Relaxed structures: bilayer SnBi2Te4

The layers stand free in vacuum.

One layer alone (2 Bi, 1 Sn and 4 Te atoms), relaxed in r2SCAN+rVV10:
7
Lattice="4.4065 0 0 -2.2032 3.8161 0 0 0 43.2" pbc="T T F"
Te 2.203 1.272 23.073
Bi 0 2.544 24.763
Te 0 0 26.823
Sn 2.203 1.272 28.68
Te 0 2.544 30.537
Bi 0 0 32.596
Te 2.203 1.272 34.286
